Relaxed structures: In0.25Al0.1875Ga0.5625As/Al0.625Ga0.375As0.875Sb0.125 on GaAs(001)

Each layer is strained to the substrate's lattice, and an alloy is one quasirandom cell.

A superlattice of the two layers (Al20As46Ga21In7Sb2), relaxed in r2SCAN:
96
Lattice="7.9917 0 0 0 7.9917 0 0 0 34.9615" pbc="T T T"
Ga 4.018 4.017 0.706
Ga 7.975 4.017 0.668
In 4.027 7.976 0.71
In 7.965 7.975 0.702
As 1.98 4.086 2.073
As 6.021 3.998 2.167
As 1.997 7.889 2.283
As 6 0.006 2.39
In 1.972 2.052 3.685
Al 6.021 2.056 3.695
Ga 1.975 5.929 3.686
Al 6.015 5.941 3.686
As 4.091 2.104 5.15
As 3.995 5.879 5.063
As 7.901 2 5.25
As 7.99 5.971 5.162
Ga 4.006 4.013 6.62
Ga 7.983 4.006 6.626
In 4.008 7.966 6.613
Ga 7.983 7.964 6.64
As 1.999 3.996 8.025
As 5.993 4.002 8.04
As 1.914 7.989 8.152
As 6.083 7.979 8.172
Ga 1.982 2.046 9.512
Al 6.011 2.043 9.509
Ga 1.981 5.945 9.508
Ga 6.009 5.941 9.503
As 4 2.088 10.908
As 7.987 2.108 10.944
As 4.007 5.913 10.889
As 7.979 5.89 10.925
Ga 4.01 4.015 12.417
In 4.019 7.984 12.443
In 7.968 7.983 12.445
Ga 7.977 4.013 12.46
As 2.008 4.084 13.833
As 5.983 4 13.913
As 1.998 7.898 14.027
As 5.992 0.012 14.116
In 1.999 2.05 15.443
Al 5.989 2.052 15.434
Ga 2.001 5.94 15.429
Al 5.99 5.953 15.42
As 4 5.958 16.861
As 7.986 5.955 16.855
As 4.097 2.034 16.96
As 7.888 2.036 16.956
Al 4.011 7.971 18.273
Al 7.975 7.969 18.27
Al 4.012 4.021 18.362
Al 7.973 4.02 18.362
As 1.998 7.991 19.665
As 5.992 7.976 19.704
As 1.998 4.003 19.759
As 5.991 4.022 19.8
Ga 2.001 1.964 21.136
Al 5.993 1.967 21.144
Ga 2 6.035 21.142
Ga 5.991 6.039 21.184
As 0.002 1.942 22.559
As 3.995 1.952 22.566
As 3.985 6.042 22.583
As 0.011 6.053 22.577
Al 0.002 3.995 23.869
Ga 3.99 3.995 23.906
Al 0.005 0.005 24.079
Ga 3.988 0.004 24.082
As 1.993 0.008 25.521
As 5.997 0.002 25.511
Sb 1.989 3.988 25.521
Sb 6 3.998 25.515
Al 5.991 1.892 27.047
Ga 2.001 6.087 27.036
Al 5.991 6.103 27.047
Al 2.002 1.889 27.059
As 0 1.948 28.47
As 3.997 1.948 28.472
As 0.002 6.043 28.469
As 3.994 6.043 28.471
Al 0.004 3.995 29.827
Al 3.991 3.995 29.826
Al 3.991 0 29.948
Al 0.004 0 29.95
As 1.999 3.992 31.249
As 5.992 3.978 31.229
As 2 0.003 31.375
As 5.991 0.006 31.358
Ga 2.001 2.044 32.746
Al 5.991 2.041 32.731
Ga 2.002 5.947 32.731
Ga 5.991 5.941 32.689
As 7.985 2.09 34.144
As 4.019 5.899 34.122
As 7.97 5.906 34.105
As 4.004 2.097 34.16
